Relaxed crystal structures

Cs2Ag2MnTe4 (C222), relaxed in r2SCAN:
{"group": "C222", "cell": {"a": 6.719, "b": 14.289, "c": 6.702}, "sites": [["Cs", "4k", 0.25, 0.25, 0.2621], ["Ag", "2a", 0, 0, 0], ["Ag", "2c", 0.5, 0, 0.5], ["Mn", "2b", 0, 0.5, 0], ["Te", "8l", 0.2338, 0.3965, 0.7667]]}

LiMnTe2 (P3m1), relaxed in r2SCAN:
{"group": "P3m1", "cell": {"a": 4.213, "c": 7.93}, "sites": [["Mn", "1b", "1/3", "2/3", 0], ["Te", "1b", "1/3", "2/3", 0.3285], ["Li", "1c", "2/3", "1/3", 0.4969], ["Te", "1c", "2/3", "1/3", 0.8484]]}

CdMn2Te4 (Fd-3m), relaxed in r2SCAN:
{"group": "Fd-3m", "origin": 2, "cell": {"a": 11.813}, "sites": [["Cd", "8a", 0.125, 0.125, 0.125], ["Mn", "16d", 0.5, 0.5, 0.5], ["Te", "32e", 0.2622, 0.2622, 0.2622]]}

AgMnTe2 (I-42d), relaxed in r2SCAN:
{"group": "I-42d", "cell": {"a": 6.326, "c": 12.329}, "sites": [["Ag", "4a", 0, 0, 0], ["Mn", "4b", 0, 0, 0.5], ["Te", "8d", 0.264, 0.25, 0.125]]}

LiMnTe2 (I41/amd), relaxed in r2SCAN:
{"group": "I4_1/amd", "origin": 1, "cell": {"a": 5.767, "c": 11.718}, "sites": [["Mn", "4a", 0, 0, 0], ["Li", "4b", 0, 0, 0.5], ["Te", "8e", 0, 0, 0.2312]]}

Ag2MnTe3 (Imm2), relaxed in r2SCAN:
{"group": "Imm2", "cell": {"a": 13.182, "b": 4.36, "c": 6.427}, "sites": [["Mn", "2a", 0, 0, 0], ["Ag", "4c", 0.3338, 0, 0.0027], ["Te", "2b", 0, 0.5, 0.2362], ["Te", "4c", 0.3385, 0.5, 0.2627]]}

Mn2SbTe (I-42d), relaxed in r2SCAN:
{"group": "I-42d", "cell": {"a": 6.402, "c": 12.069}, "sites": [["Sb", "4a", 0, 0, 0], ["Te", "4b", 0, 0, 0.5], ["Mn", "8d", 0.2451, 0.25, 0.125]]}

AgMnTe2 (Pna21), relaxed in r2SCAN:
{"group": "Pna2_1", "cell": {"a": 7.592, "b": 8.676, "c": 7.492}, "sites": [["Mn", "4a", 0.0774, 0.1244, 0], ["Ag", "4a", 0.4111, 0.1237, 0.5069], ["Te", "4a", 0.4073, 0.1295, 0.8748], ["Te", "4a", 0.0768, 0.1217, 0.3567]]}

AgMn2Te4 (Fd-3m), relaxed in r2SCAN:
{"group": "Fd-3m", "origin": 2, "cell": {"a": 11.592}, "sites": [["Ag", "8a", 0.125, 0.125, 0.125], ["Mn", "16d", 0.5, 0.5, 0.5], ["Te", "32e", 0.2611, 0.2611, 0.2611]]}

MnAuTe2 (I-42d), relaxed in r2SCAN:
{"group": "I-42d", "cell": {"a": 6.205, "c": 12.566}, "sites": [["Au", "4a", 0, 0, 0], ["Mn", "4b", 0, 0, 0.5], ["Te", "8d", 0.2554, 0.25, 0.125]]}
